Relaxed crystal structures

Tl2Ba3O5Br2 (I4/mmm), relaxed in r2SCAN:
{"group": "I4/mmm", "cell": {"a": 4.395, "c": 26.224}, "sites": [["Ba", "2b", 0, 0, 0.5], ["Ba", "4e", 0, 0, 0.3446], ["Tl", "4e", 0, 0, 0.0823], ["O", "2a", 0, 0, 0], ["O", "8g", 0, 0.5, 0.0924], ["Br", "4e", 0, 0, 0.2056]]}

TlBa2O3Br (P4/nmm), relaxed in r2SCAN:
{"group": "P4/nmm", "origin": 2, "cell": {"a": 4.375, "c": 15.479}, "sites": [["Ba", "2c", 0.25, 0.25, 0.5935], ["Ba", "2c", 0.25, 0.25, 0.8415], ["Tl", "2c", 0.25, 0.25, 0.2926], ["O", "2c", 0.25, 0.25, 0.4332], ["O", "4f", 0.75, 0.25, 0.2677], ["Br", "2c", 0.25, 0.25, 0.0756]]}

Ba2Pd3O4Br2 (I4/mmm), relaxed in r2SCAN:
{"group": "I4/mmm", "cell": {"a": 5.772, "c": 14.6}, "sites": [["Ba", "4e", 0, 0, 0.3658], ["Pd", "4c", 0, 0.5, 0], ["Pd", "2a", 0, 0, 0], ["O", "8h", 0.2495, 0.2495, 0], ["Br", "4d", 0, 0.5, 0.25]]}

TlBa2O3Br (P63/mmc), relaxed in r2SCAN:
{"group": "P6_3/mmc", "cell": {"a": 4.348, "c": 20.356}, "sites": [["Tl", "2c", "1/3", "2/3", 0.25], ["Ba", "4f", "1/3", "2/3", 0.6173], ["Br", "2a", 0, 0, 0], ["O", "2d", "1/3", "2/3", 0.75], ["O", "4f", "1/3", "2/3", 0.1483]]}

Ba2InO3Br (P63/mmc), relaxed in r2SCAN:
{"group": "P6_3/mmc", "cell": {"a": 4.184, "c": 21.022}, "sites": [["In", "2c", "1/3", "2/3", 0.25], ["Ba", "4f", "1/3", "2/3", 0.6169], ["Br", "2a", 0, 0, 0], ["O", "2d", "1/3", "2/3", 0.75], ["O", "4f", "1/3", "2/3", 0.1536]]}

TlBa2O3Br (P-6m2), relaxed in r2SCAN:
{"group": "P-6m2", "cell": {"a": 4.338, "c": 10.244}, "sites": [["Tl", "1a", 0, 0, 0], ["Ba", "2h", "1/3", "2/3", 0.2644], ["Br", "1f", "2/3", "1/3", 0.5], ["O", "1c", "1/3", "2/3", 0], ["O", "2g", 0, 0, 0.2023]]}

Ba2AgO3Br (Cmcm), relaxed in r2SCAN:
{"group": "Cmcm", "cell": {"a": 4.099, "b": 7.798, "c": 20.158}, "sites": [["Br", "4a", 0, 0, 0], ["Ag", "4c", 0, 0.3379, 0.25], ["O", "4c", 0, 0.7718, 0.25], ["O", "8f", 0, 0.3533, 0.1514], ["Ba", "8f", 0, 0.6771, 0.1197]]}

Ba2AuO3Br (Cmcm), relaxed in r2SCAN:
{"group": "Cmcm", "cell": {"a": 4.059, "b": 7.876, "c": 20.156}, "sites": [["Br", "4a", 0, 0, 0], ["Au", "4c", 0, 0.3474, 0.25], ["O", "4c", 0, 0.7881, 0.25], ["O", "8f", 0, 0.3561, 0.1507], ["Ba", "8f", 0, 0.6768, 0.1198]]}
